Relaxed structures from a DFT study of Sn on Si's site at the Si core of the basal 90° Shockley partial in SiC (P63mc)

They can include metastable forms and reference structures, such as a clean host or a free molecule. Learned potentials proposed many of the starting structures, and made any amorphous part.

The defect in the dipole's cell (C448Si447Sn, charge +2), relaxed in r2SCAN:
896
Lattice="19.5527 -20.1928 -1.5565 17.7566 20.1928 1.5522 0 0 12.3107" pbc="T T T"
Si 8.972 -2.384 -0.184
C 8.888 -5.502 -0.063
C 26.441 -2.782 -0.082
C 17.581 -17.962 -0.018
Si 19.377 -17.34 -0.011
C 19.457 -15.449 -0.012
Si 15.951 -14.782 -0.014
Si 21.247 -14.826 -0.012
C 15.973 -12.897 -0.013
C 21.283 -12.924 -0.014
Si 14.212 -12.262 -0.013
Si 19.514 -12.289 -0.012
Si 24.853 -12.317 -0.019
C 14.205 -10.394 -0.013
C 19.518 -10.397 -0.011
C 24.863 -10.404 -0.013
Si 12.429 -9.782 -0.015
Si 17.741 -9.764 -0.011
Si 23.078 -9.769 -0.011
Si 28.432 -9.769 -0.015
C 12.409 -7.911 -0.019
C 17.715 -7.872 -0.009
C 23.065 -7.859 -0.007
C 28.44 -7.834 -0.009
Si 8.881 -7.348 -0.035
Si 14.168 -7.278 -0.011
Si 19.483 -7.246 -0.007
Si 24.844 -7.227 -0.008
Si 30.237 -7.219 -0.02
C 14.126 -5.403 -0.007
C 19.428 -5.354 -0.003
C 24.804 -5.32 -0.004
C 30.264 -5.3 -0.029
Si 10.641 -4.883 -0.018
Si 5.408 -4.811 -0.021
Si 15.868 -4.747 -0.003
Si 21.19 -4.718 -0.004
Si 26.587 -4.681 -0.008
Si 32.089 -4.693 -0.019
C 10.651 -3.054 -0.007
C 5.49 -2.926 -0.019
C 15.77 -2.856 0.006
C 21.078 -2.817 -0.003
C 32.19 -2.779 -0.036
Si 13.984 -2.253 0.007
Si 3.791 -2.238 0.01
Si 19.256 -2.204 0.002
Si 24.625 -2.178 -0.004
Si 30.42 -2.116 -0.044
C 13.785 -0.365 0.031
C 19.062 -0.316 0.006
C 24.374 -0.268 0.003
C 36.009 -0.302 -0.009
C 4.054 -0.346 0.07
Si 5.933 0.243 0.123
Si 11.989 0.23 0.074
Si 27.523 0.627 0.063
Si 9.405 0.205 1.203
C 8.071 -3.027 1.363
C 8.969 2.095 1.414
C 20.233 -17.98 1.531
C 22.121 -15.468 1.528
C 16.808 -15.429 1.524
Si 23.922 -14.855 1.522
Si 18.59 -14.806 1.525
C 13.329 -12.871 1.525
C 18.623 -12.912 1.526
C 23.953 -12.943 1.522
Si 16.86 -12.276 1.526
Si 22.178 -12.302 1.526
C 11.549 -10.404 1.524
C 16.859 -10.395 1.527
C 22.187 -10.402 1.528
C 27.539 -10.413 1.523
Si 9.772 -9.8 1.522
Si 15.084 -9.77 1.527
Si 20.405 -9.768 1.529
Si 25.759 -9.765 1.526
C 9.763 -7.939 1.51
C 15.06 -7.889 1.526
C 20.383 -7.867 1.532
C 25.758 -7.838 1.532
Si 11.527 -7.319 1.526
Si 16.82 -7.256 1.531
Si 22.157 -7.241 1.533
Si 27.546 -7.193 1.535
C 6.255 -5.455 1.515
C 11.506 -5.46 1.53
C 16.767 -5.37 1.535
C 22.106 -5.341 1.536
C 27.546 -5.247 1.545
Si 8.028 -4.874 1.457
Si 13.238 -4.784 1.532
Si 18.518 -4.73 1.536
Si 23.877 -4.707 1.538
Si 29.413 -4.676 1.53
C 2.889 -2.871 1.54
C 13.165 -2.894 1.545
C 18.407 -2.835 1.541
C 23.766 -2.798 1.542
C 29.62 -2.79 1.524
Si 6.372 -2.357 1.526
Si 11.393 -2.308 1.528
Si 16.603 -2.217 1.547
Si 21.925 -2.195 1.541
Si 33.13 -2.173 1.522
C 1.344 -0.317 1.549
C 21.707 -0.299 1.541
C 33.357 -0.276 1.498
Si 19.886 0.328 1.546
Si 35.169 0.34 1.522
Si 24.881 0.527 1.548
Si 29.949 0.473 1.512
C 3.354 2.193 1.55
C 19.734 2.219 1.548
C 30.093 2.336 1.545
Si 5.184 2.795 1.544
Si 10.753 2.757 1.517
Si 21.469 2.873 1.549
Si 31.882 2.923 1.537
C 5.25 4.695 1.535
C 10.69 4.659 1.532
C 16.071 4.712 1.546
C 21.402 4.748 1.548
C 31.929 4.798 1.537
Si 7.058 5.304 1.509
Si 12.47 5.315 1.541
Si 17.838 5.356 1.546
Si 28.434 5.475 1.544
C 7.078 7.226 1.527
C 12.445 7.226 1.542
C 17.8 7.25 1.545
C 23.123 7.278 1.546
C 28.426 7.33 1.539
Si 10.655 7.85 1.538
Si 16.013 7.87 1.544
Si 21.342 7.889 1.545
Si 26.652 7.927 1.544
C 10.658 9.77 1.542
C 16.008 9.764 1.544
C 21.33 9.764 1.542
C 26.644 9.781 1.536
Si 14.23 10.4 1.544
Si 19.558 10.397 1.544
Si 24.867 10.388 1.539
C 14.251 12.309 1.545
C 19.572 12.286 1.544
C 24.865 12.252 1.535
Si 16.042 12.929 1.545
Si 21.347 12.9 1.542
C 16.096 14.825 1.547
C 21.389 14.78 1.542
Si 17.894 15.449 1.548
Si 16.263 17.995 1.548
Sn 27.605 -2.126 1.58
C 11.155 -0.42 1.595
C 16.394 -0.331 1.563
Si 3.154 0.302 1.566
Si 14.568 0.286 1.587
C 14.385 2.178 1.553
C 24.958 2.331 1.559
Si 16.153 2.822 1.55
Si 26.703 2.986 1.603
C 26.672 4.832 1.558
Si 23.149 5.405 1.551
C 18.007 17.346 1.553
C 28.026 -0.029 1.661
C 6.745 -0.522 1.758
C 8.277 -0.526 2.472
Si 8.806 -2.356 2.906
Si 8.881 -7.335 3.045
C 8.876 -5.477 3.02
C 30.781 -0.237 2.996
Si 32.559 0.374 3.04
Si 7.943 2.718 2.972
C 7.956 4.64 3.027
C 17.575 -17.962 3.061
Si 19.372 -17.34 3.066
C 19.453 -15.448 3.065
Si 15.956 -14.775 3.064
Si 21.244 -14.825 3.065
C 15.978 -12.893 3.065
C 21.281 -12.924 3.065
Si 14.212 -12.267 3.067
Si 19.512 -12.289 3.066
Si 24.855 -12.319 3.058
C 14.206 -10.398 3.066
C 19.517 -10.398 3.068
C 24.864 -10.405 3.065
Si 12.432 -9.787 3.063
Si 17.74 -9.766 3.067
Si 23.079 -9.769 3.067
Si 28.432 -9.768 3.064
C 12.416 -7.922 3.059
C 17.714 -7.874 3.07
C 23.065 -7.859 3.071
C 28.44 -7.833 3.073
Si 14.17 -7.279 3.064
Si 19.482 -7.247 3.072
Si 24.845 -7.225 3.072
Si 30.237 -7.218 3.077
C 14.129 -5.404 3.066
C 19.426 -5.355 3.076
C 24.805 -5.318 3.078
C 30.265 -5.3 3.087
Si 5.409 -4.817 3.064
Si 10.615 -4.828 3.05
Si 15.868 -4.745 3.074
Si 21.187 -4.72 3.077
Si 26.586 -4.67 3.107
Si 32.094 -4.7 3.075
C 5.496 -2.94 3.073
C 10.573 -2.934 3.058
C 15.767 -2.852 3.083
C 21.071 -2.821 3.08
C 32.206 -2.797 3.087
Si 3.786 -2.248 3.08
Si 13.975 -2.246 3.089
Si 19.252 -2.204 3.081
Si 24.618 -2.178 3.096
Si 30.45 -2.122 3.074
C 3.972 -0.35 3.109
C 13.7 -0.364 3.144
C 19.049 -0.317 3.08
C 24.373 -0.276 3.073
C 36 -0.301 3.072
Si 5.767 0.24 3.146
Si 0.508 0.322 3.091
Si 17.242 0.312 3.091
Si 22.494 0.362 3.088
C 6.07 2.13 3.067
C 11.664 2.121 3.088
C 17.074 2.204 3.086
C 22.365 2.244 3.089
C 32.71 2.263 3.069
Si 2.491 2.829 3.091
Si 13.453 2.783 3.093
Si 18.824 2.845 3.085
Si 24.081 2.929 3.128
Si 34.494 2.877 3.072
Si 29.296 3.034 3.097
C 13.379 4.681 3.083
C 18.745 4.729 3.084
C 24.042 4.789 3.094
C 29.307 4.872 3.079
Si 9.76 5.277 3.066
Si 15.157 5.335 3.085
Si 20.499 5.377 3.086
Si 25.79 5.449 3.101
Si 31.081 5.455 3.079
C 9.759 7.206 3.076
C 15.124 7.238 3.084
C 20.466 7.261 3.083
C 25.774 7.309 3.084
Si 7.978 7.857 3.07
Si 13.334 7.858 3.083
Si 18.683 7.879 3.083
Si 23.996 7.907 3.083
Si 29.314 7.931 3.08
C 13.333 9.766 3.083
C 18.673 9.764 3.082
C 23.984 9.769 3.078
Si 11.554 10.413 3.081
Si 16.899 10.399 3.083
Si 22.211 10.392 3.081
C 11.569 12.34 3.084
C 16.919 12.297 3.084
C 22.217 12.27 3.08
Si 13.367 12.948 3.083
Si 18.7 12.918 3.083
Si 23.989 12.871 3.073
C 18.754 14.808 3.085
C 13.411 14.855 3.083
Si 20.54 15.428 3.084
Si 15.226 15.467 3.085
C 15.334 17.368 3.085
Si 18.914 17.979 3.093
C 26.434 -2.765 3.227
Si 11.819 0.221 3.19
C 27.541 2.42 3.16
Si 27.865 0.629 3.468
Si 8.34 0.214 4.294
C 8.057 -3.005 4.497
Si 29.97 0.55 4.475
C 8.797 2.081 4.503
C 20.231 -17.979 4.604
C 22.12 -15.466 4.602
C 16.806 -15.432 4.602
Si 23.921 -14.853 4.596
Si 18.588 -14.808 4.605
C 13.324 -12.883 4.604
C 18.623 -12.913 4.605
C 23.953 -12.942 4.597
Si 16.859 -12.277 4.605
Si 22.178 -12.301 4.603
C 11.55 -10.403 4.601
C 16.858 -10.396 4.606
C 22.187 -10.4 4.607
C 27.538 -10.414 4.6
Si 9.773 -9.801 4.596
Si 15.084 -9.769 4.604
Si 20.406 -9.767 4.607
Si 25.758 -9.765 4.605
C 9.764 -7.941 4.583
C 15.059 -7.887 4.605
C 20.385 -7.865 4.61
C 25.756 -7.84 4.611
Si 11.526 -7.317 4.589
Si 16.819 -7.255 4.608
Si 22.159 -7.237 4.611
Si 27.542 -7.198 4.618
C 6.256 -5.461 4.597
C 11.505 -5.455 4.583
C 16.766 -5.37 4.613
C 22.109 -5.337 4.617
C 27.53 -5.264 4.633
Si 8.019 -4.865 4.556
Si 13.244 -4.795 4.606
Si 18.517 -4.729 4.615
Si 23.88 -4.693 4.622
Si 29.334 -4.621 4.605
C 2.892 -2.865 4.62
C 13.18 -2.915 4.616
C 18.406 -2.834 4.621
C 23.759 -2.786 4.635
C 29.325 -2.634 4.591
Si 11.412 -2.362 4.628
Si 6.376 -2.298 4.609
Si 16.604 -2.217 4.623
Si 21.918 -2.19 4.626
Si 33.142 -2.176 4.611
C 1.359 -0.317 4.639
C 16.407 -0.33 4.63
C 21.676 -0.302 4.609
C 33.349 -0.278 4.594
Si 14.593 0.288 4.645
Si 19.873 0.328 4.618
Si 35.16 0.341 4.61
Si 25.106 0.389 4.647
C 3.369 2.187 4.633
C 14.4 2.181 4.627
C 19.723 2.219 4.623
C 24.966 2.283 4.644
C 30.147 2.397 4.615
Si 10.684 2.684 4.601
Si 5.205 2.78 4.628
Si 16.161 2.825 4.626
Si 21.459 2.87 4.63
Si 31.902 2.947 4.614
C 10.657 4.619 4.612
C 5.257 4.685 4.615
C 16.075 4.714 4.623
C 21.398 4.75 4.623
C 26.664 4.848 4.648
C 31.943 4.815 4.614
Si 7.065 5.29 4.588
Si 12.453 5.294 4.619
Si 17.84 5.358 4.624
Si 23.142 5.417 4.628
Si 28.431 5.465 4.63
C 7.08 7.219 4.605
C 12.437 7.215 4.619
C 17.802 7.251 4.622
C 23.119 7.287 4.621
C 28.428 7.325 4.621
Si 10.653 7.851 4.615
Si 16.014 7.87 4.622
Si 21.34 7.892 4.622
Si 26.653 7.923 4.623
C 10.658 9.771 4.619
C 16.008 9.765 4.621
C 21.329 9.766 4.62
C 26.643 9.778 4.613
Si 14.23 10.403 4.621
Si 19.557 10.397 4.621
Si 24.867 10.389 4.616
C 14.251 12.312 4.622
C 19.571 12.286 4.622
C 24.866 12.256 4.611
Si 16.042 12.93 4.622
Si 21.346 12.899 4.62
C 16.096 14.826 4.624
C 21.388 14.779 4.621
Si 17.894 15.451 4.625
C 18.005 17.349 4.631
Si 16.259 17.995 4.628
Si 27.356 -2.079 4.703
C 6.594 -0.403 4.688
Si 3.182 0.297 4.666
Si 26.67 3.001 4.683
C 11.025 -0.532 4.839
C 26.884 -0.229 4.782
C 9.483 -0.553 5.514
Si 8.973 -2.384 5.971
C 17.581 -17.964 6.137
Si 19.376 -17.341 6.143
C 19.456 -15.449 6.143
Si 15.946 -14.789 6.14
Si 21.246 -14.826 6.143
C 15.971 -12.901 6.142
C 21.283 -12.924 6.142
Si 14.21 -12.266 6.14
Si 19.513 -12.289 6.143
Si 24.853 -12.317 6.136
C 14.204 -10.396 6.141
C 19.518 -10.397 6.145
C 24.863 -10.404 6.143
Si 12.43 -9.781 6.139
Si 17.741 -9.765 6.144
Si 23.081 -9.764 6.145
Si 28.434 -9.772 6.14
C 12.409 -7.911 6.136
C 17.715 -7.873 6.147
C 23.071 -7.85 6.149
C 28.442 -7.842 6.147
Si 8.881 -7.348 6.12
Si 14.168 -7.278 6.144
Si 19.482 -7.246 6.149
Si 30.235 -7.215 6.138
C 8.888 -5.502 6.092
C 14.126 -5.402 6.149
C 30.258 -5.292 6.132
Si 10.642 -4.883 6.137
Si 5.408 -4.811 6.134
Si 32.082 -4.694 6.141
C 10.651 -3.054 6.148
C 5.491 -2.926 6.136
C 32.16 -2.784 6.133
Si 30.374 -2.115 6.118
C 24.225 -0.269 6.131
C 36.004 -0.303 6.145
C 30.64 -0.218 6.067
Si 32.502 0.376 6.117
C 11.691 2.122 6.144
C 32.702 2.26 6.149
Si 7.955 2.721 6.091
C 7.959 4.643 6.126
Si 9.76 5.28 6.146
Si 7.978 7.857 6.147
Si 24.853 -7.212 6.15
C 19.426 -5.354 6.154
C 24.822 -5.293 6.159
Si 15.868 -4.747 6.153
Si 21.186 -4.716 6.156
Si 26.612 -4.633 6.189
C 15.77 -2.855 6.162
C 21.065 -2.817 6.163
Si 13.984 -2.252 6.162
Si 3.791 -2.238 6.165
Si 19.249 -2.202 6.162
Si 24.624 -2.131 6.185
C 13.787 -0.365 6.188
C 4.055 -0.346 6.225
C 19.051 -0.314 6.168
Si 11.991 0.23 6.23
Si 0.5 0.323 6.164
Si 17.235 0.312 6.175
Si 22.48 0.35 6.152
C 6.1 2.139 6.184
C 17.07 2.204 6.168
C 22.349 2.244 6.16
C 27.522 2.36 6.217
Si 2.488 2.832 6.165
Si 13.466 2.795 6.157
Si 18.823 2.843 6.167
Si 24.062 2.94 6.164
Si 34.489 2.872 6.154
Si 29.277 2.961 6.169
C 13.385 4.688 6.158
C 18.744 4.728 6.163
C 24.031 4.803 6.159
C 29.297 4.828 6.163
Si 15.161 5.338 6.16
Si 20.5 5.376 6.164
Si 31.07 5.436 6.155
Si 25.781 5.459 6.177
C 9.76 7.208 6.153
C 15.126 7.239 6.16
C 20.466 7.261 6.161
C 25.77 7.318 6.164
Si 13.335 7.857 6.157
Si 18.683 7.879 6.161
Si 23.993 7.91 6.161
Si 29.314 7.932 6.157
C 13.335 9.763 6.158
C 18.673 9.764 6.16
C 23.983 9.772 6.156
Si 11.556 10.408 6.159
Si 16.899 10.399 6.161
Si 22.21 10.393 6.158
C 11.575 12.327 6.163
C 16.919 12.298 6.161
C 22.216 12.27 6.157
Si 13.371 12.944 6.163
Si 18.7 12.919 6.161
Si 23.99 12.869 6.152
C 13.419 14.847 6.167
C 18.753 14.809 6.163
Si 20.54 15.43 6.162
Si 15.229 15.465 6.165
C 15.341 17.366 6.17
Si 18.916 17.98 6.174
C 26.554 -2.685 6.264
Si 5.933 0.243 6.278
Si 27.172 0.548 6.516
Si 9.405 0.205 7.358
C 8.071 -3.027 7.519
Si 8.028 -4.874 7.612
Si 25.081 0.535 7.569
C 8.969 2.095 7.569
C 20.233 -17.98 7.686
C 22.121 -15.468 7.683
C 16.809 -15.429 7.678
Si 23.922 -14.855 7.677
Si 18.59 -14.806 7.68
C 13.328 -12.874 7.68
C 18.623 -12.912 7.681
C 23.953 -12.943 7.677
Si 16.86 -12.277 7.68
Si 22.179 -12.3 7.681
C 11.549 -10.402 7.679
C 16.858 -10.395 7.681
C 22.188 -10.398 7.683
C 27.539 -10.415 7.678
Si 9.772 -9.799 7.677
Si 15.084 -9.77 7.681
Si 20.406 -9.766 7.684
Si 25.759 -9.765 7.681
C 9.763 -7.938 7.666
C 15.059 -7.889 7.681
C 20.386 -7.865 7.687
C 25.759 -7.839 7.687
Si 11.527 -7.319 7.681
Si 16.819 -7.255 7.686
Si 22.161 -7.234 7.688
Si 27.548 -7.203 7.688
C 6.255 -5.455 7.671
C 11.506 -5.46 7.685
C 16.766 -5.37 7.691
C 22.11 -5.335 7.693
C 27.554 -5.277 7.698
Si 13.238 -4.783 7.687
Si 18.516 -4.729 7.693
Si 23.881 -4.688 7.695
Si 29.383 -4.666 7.684
C 2.89 -2.871 7.696
C 13.165 -2.894 7.7
C 18.403 -2.834 7.7
C 23.762 -2.788 7.703
C 29.45 -2.762 7.682
Si 6.372 -2.357 7.681
Si 11.393 -2.308 7.684
Si 16.601 -2.217 7.704
Si 21.923 -2.183 7.7
Si 33.117 -2.176 7.677
Si 27.658 -2.106 7.749
C 1.343 -0.317 7.703
C 16.395 -0.33 7.724
C 21.692 -0.296 7.705
C 33.351 -0.279 7.652
Si 3.154 0.302 7.721
Si 14.569 0.286 7.745
Si 19.89 0.328 7.708
Si 35.163 0.339 7.676
Si 29.938 0.402 7.663
C 3.354 2.193 7.705
C 14.385 2.178 7.71
C 19.728 2.219 7.705
C 30.091 2.293 7.703
C 24.919 2.385 7.709
Si 5.184 2.795 7.699
Si 10.754 2.757 7.672
Si 16.154 2.822 7.707
Si 21.466 2.868 7.702
Si 31.87 2.903 7.691
Si 26.666 3.007 7.739
C 5.25 4.695 7.691
C 10.69 4.659 7.688
C 16.071 4.712 7.702
C 21.399 4.748 7.704
C 31.924 4.785 7.693
C 26.668 4.855 7.72
Si 7.058 5.304 7.664
Si 12.47 5.314 7.697
Si 17.839 5.356 7.702
Si 23.144 5.411 7.706
Si 28.43 5.473 7.695
C 7.077 7.226 7.682
C 12.446 7.225 7.697
C 17.801 7.25 7.701
C 23.12 7.284 7.701
C 28.427 7.331 7.694
Si 10.656 7.849 7.694
Si 16.014 7.869 7.7
Si 21.341 7.891 7.7
Si 26.652 7.929 7.698
C 10.659 9.768 7.697
C 16.008 9.764 7.7
C 21.329 9.765 7.698
C 26.644 9.783 7.691
Si 14.23 10.4 7.699
Si 19.557 10.397 7.699
Si 24.866 10.389 7.694
C 14.252 12.308 7.701
C 19.572 12.287 7.699
C 24.864 12.253 7.69
Si 16.042 12.928 7.701
Si 21.347 12.9 7.697
C 16.097 14.824 7.703
C 21.389 14.781 7.698
Si 17.894 15.449 7.704
C 18.006 17.346 7.71
Si 16.261 17.994 7.706
C 11.155 -0.42 7.75
C 6.745 -0.522 7.913
C 28.168 -0.241 7.869
C 8.277 -0.526 8.627
Si 8.806 -2.356 9.062
Si 7.943 2.717 9.127
C 17.578 -17.961 9.217
Si 19.373 -17.339 9.222
C 19.454 -15.448 9.22
Si 15.96 -14.772 9.218
Si 21.245 -14.824 9.22
C 15.979 -12.891 9.22
C 21.282 -12.923 9.219
Si 14.214 -12.265 9.219
Si 19.512 -12.288 9.22
Si 24.855 -12.319 9.213
C 14.207 -10.397 9.22
C 19.518 -10.397 9.222
C 24.865 -10.405 9.219
Si 12.432 -9.786 9.218
Si 17.74 -9.765 9.222
Si 23.082 -9.765 9.222
Si 28.434 -9.772 9.218
C 12.415 -7.921 9.215
C 17.715 -7.874 9.224
C 23.072 -7.851 9.226
C 28.443 -7.842 9.225
Si 8.88 -7.335 9.2
Si 14.17 -7.279 9.219
Si 19.482 -7.246 9.226
Si 24.854 -7.214 9.226
Si 30.235 -7.216 9.228
C 8.876 -5.477 9.176
C 14.129 -5.404 9.222
C 19.427 -5.355 9.23
C 24.825 -5.295 9.228
C 30.261 -5.293 9.236
Si 5.409 -4.817 9.22
Si 10.615 -4.827 9.206
Si 15.867 -4.745 9.23
Si 21.187 -4.716 9.231
Si 32.089 -4.701 9.226
Si 26.616 -4.642 9.22
C 5.496 -2.94 9.228
C 10.573 -2.934 9.213
C 15.765 -2.852 9.239
C 21.067 -2.818 9.236
C 32.179 -2.799 9.23
C 26.564 -2.699 9.198
Si 3.786 -2.248 9.235
Si 13.974 -2.246 9.245
Si 19.252 -2.204 9.239
Si 24.671 -2.134 9.202
Si 30.409 -2.12 9.22
C 19.06 -0.316 9.246
C 35.999 -0.301 9.226
C 24.418 -0.241 9.173
C 30.805 -0.244 9.17
Si 0.507 0.322 9.246
Si 22.561 0.361 9.212
Si 32.567 0.369 9.204
C 6.07 2.13 9.222
C 11.664 2.12 9.244
C 17.076 2.204 9.245
C 22.362 2.245 9.243
C 32.715 2.26 9.224
Si 2.491 2.829 9.246
Si 13.454 2.783 9.249
Si 18.827 2.844 9.242
Si 24.07 2.94 9.249
Si 34.495 2.876 9.226
Si 29.293 3.019 9.23
C 7.955 4.64 9.182
C 13.38 4.681 9.238
C 18.746 4.729 9.242
C 29.305 4.862 9.229
Si 9.76 5.276 9.221
Si 15.158 5.335 9.241
Si 20.501 5.376 9.241
Si 25.781 5.466 9.248
Si 31.08 5.45 9.23
C 9.759 7.205 9.231
C 15.124 7.238 9.239
C 20.467 7.261 9.24
C 25.77 7.322 9.24
Si 7.978 7.856 9.225
Si 13.334 7.858 9.238
Si 18.684 7.879 9.239
Si 23.993 7.911 9.239
Si 29.314 7.933 9.231
C 13.333 9.765 9.238
C 18.674 9.764 9.238
C 23.982 9.772 9.235
Si 11.554 10.413 9.236
Si 16.899 10.398 9.238
Si 22.21 10.394 9.236
C 11.569 12.34 9.239
C 16.92 12.297 9.239
C 22.216 12.271 9.235
Si 13.368 12.947 9.238
Si 18.701 12.918 9.239
Si 23.989 12.872 9.228
C 18.754 14.807 9.241
C 13.411 14.851 9.238
Si 20.54 15.428 9.239
Si 15.224 15.466 9.24
C 15.326 17.367 9.241
Si 18.915 17.979 9.248
C 3.972 -0.35 9.264
C 13.699 -0.364 9.3
Si 5.767 0.24 9.301
Si 11.819 0.221 9.346
Si 17.248 0.312 9.253
C 27.538 2.386 9.28
C 24.036 4.804 9.254
Si 27.879 0.579 9.537
Si 8.339 0.214 10.449
Si 29.994 0.568 10.634
C 9.764 -7.941 10.739
Si 11.526 -7.317 10.745
C 11.504 -5.455 10.739
Si 8.019 -4.865 10.712
C 8.057 -3.005 10.652
Si 25.139 0.408 10.746
C 8.797 2.081 10.659
Si 7.065 5.29 10.744
C 20.232 -17.978 10.76
C 22.12 -15.466 10.758
C 16.808 -15.429 10.758
Si 23.921 -14.853 10.752
Si 18.59 -14.806 10.76
C 13.327 -12.874 10.759
C 18.624 -12.912 10.76
C 23.953 -12.942 10.752
Si 16.861 -12.275 10.76
Si 22.178 -12.301 10.757
C 11.549 -10.403 10.757
C 16.859 -10.394 10.761
C 22.188 -10.4 10.76
C 27.538 -10.414 10.755
Si 9.773 -9.8 10.752
Si 15.084 -9.768 10.759
Si 20.406 -9.766 10.761
Si 25.758 -9.766 10.758
C 15.059 -7.887 10.76
C 20.386 -7.864 10.764
C 25.756 -7.841 10.764
Si 16.819 -7.255 10.763
Si 22.161 -7.235 10.765
Si 27.544 -7.203 10.761
C 6.256 -5.461 10.752
C 16.766 -5.37 10.768
C 22.114 -5.334 10.767
C 27.533 -5.271 10.765
Si 13.244 -4.795 10.761
Si 18.517 -4.73 10.77
Si 23.886 -4.689 10.763
Si 29.338 -4.627 10.762
C 2.892 -2.866 10.775
C 13.179 -2.916 10.772
C 18.405 -2.836 10.776
C 23.779 -2.773 10.751
C 29.33 -2.636 10.762
Si 11.412 -2.362 10.784
Si 6.376 -2.298 10.764
Si 16.604 -2.218 10.778
Si 21.937 -2.191 10.763
Si 33.145 -2.174 10.752
Si 27.37 -2.114 10.768
C 6.593 -0.403 10.843
C 1.359 -0.317 10.794
C 16.407 -0.331 10.786
C 21.741 -0.299 10.764
C 33.359 -0.277 10.757
Si 3.182 0.297 10.821
Si 14.593 0.288 10.801
Si 19.901 0.33 10.777
Si 35.166 0.342 10.768
C 3.369 2.187 10.789
C 14.401 2.181 10.783
C 19.732 2.219 10.783
C 24.976 2.292 10.781
C 30.156 2.412 10.762
Si 10.684 2.684 10.756
Si 5.205 2.78 10.783
Si 16.162 2.826 10.781
Si 21.467 2.869 10.776
Si 26.673 3.02 10.778
Si 31.913 2.955 10.762
C 10.657 4.618 10.767
C 5.257 4.685 10.771
C 16.075 4.714 10.779
C 21.401 4.748 10.782
C 31.947 4.821 10.768
C 26.667 4.858 10.786
Si 12.453 5.294 10.774
Si 17.84 5.358 10.779
Si 23.144 5.417 10.783
Si 28.434 5.474 10.771
C 7.08 7.218 10.76
C 12.437 7.214 10.774
C 17.802 7.251 10.778
C 23.12 7.287 10.781
C 28.428 7.33 10.772
Si 10.653 7.849 10.77
Si 16.014 7.87 10.777
Si 21.34 7.892 10.779
Si 26.652 7.927 10.776
C 10.659 9.768 10.773
C 16.009 9.765 10.777
C 21.329 9.766 10.776
C 26.643 9.78 10.77
Si 14.231 10.402 10.776
Si 19.557 10.397 10.777
Si 24.867 10.39 10.771
C 14.252 12.31 10.776
C 19.571 12.286 10.777
C 24.866 12.257 10.767
Si 16.042 12.929 10.777
Si 21.346 12.899 10.775
C 16.096 14.825 10.778
C 21.388 14.779 10.776
Si 17.894 15.45 10.78
C 18.006 17.349 10.784
Si 16.259 17.994 10.779
C 26.896 -0.249 10.881
C 11.024 -0.532 10.994
C 9.482 -0.553 11.67
C 30.637 -0.204 12.242
Si 7.954 2.721 12.246
Si 0.503 0.323 12.32
Si 17.238 0.312 12.327
Si 22.504 0.367 12.315
Si 32.518 0.386 12.277
C 6.1 2.139 12.339
C 11.691 2.122 12.299
C 17.074 2.203 12.323
C 22.369 2.247 12.321
C 32.704 2.268 12.304
C 27.538 2.412 12.32
Si 2.489 2.833 12.321
Si 13.466 2.795 12.312
Si 18.826 2.843 12.321
Si 24.085 2.934 12.298
Si 34.494 2.876 12.309
Si 29.317 3.012 12.306
C 7.959 4.643 12.282
C 13.384 4.688 12.314
C 18.745 4.728 12.319
C 24.043 4.791 12.32
C 29.304 4.856 12.313
Si 9.76 5.28 12.301
Si 15.16 5.338 12.315
Si 20.5 5.375 12.319
Si 25.789 5.454 12.327
Si 31.082 5.451 12.308
C 9.76 7.208 12.308
C 15.126 7.239 12.315
C 20.466 7.26 12.317
C 25.773 7.312 12.319
Si 7.978 7.856 12.302
Si 13.335 7.857 12.312
Si 18.683 7.879 12.317
Si 23.995 7.908 12.317
Si 29.314 7.934 12.311
C 13.335 9.763 12.313
C 18.673 9.764 12.316
C 23.984 9.77 12.312
Si 11.556 10.408 12.313
Si 16.899 10.399 12.316
Si 22.211 10.392 12.314
C 11.575 12.327 12.315
C 16.919 12.297 12.317
C 22.217 12.269 12.313
Si 13.371 12.944 12.317
Si 18.7 12.918 12.316
Si 23.99 12.869 12.308
C 13.419 14.847 12.317
C 18.754 14.809 12.318
Si 20.54 15.43 12.318
Si 15.23 15.465 12.317
C 15.343 17.365 12.317
Si 18.916 17.98 12.328
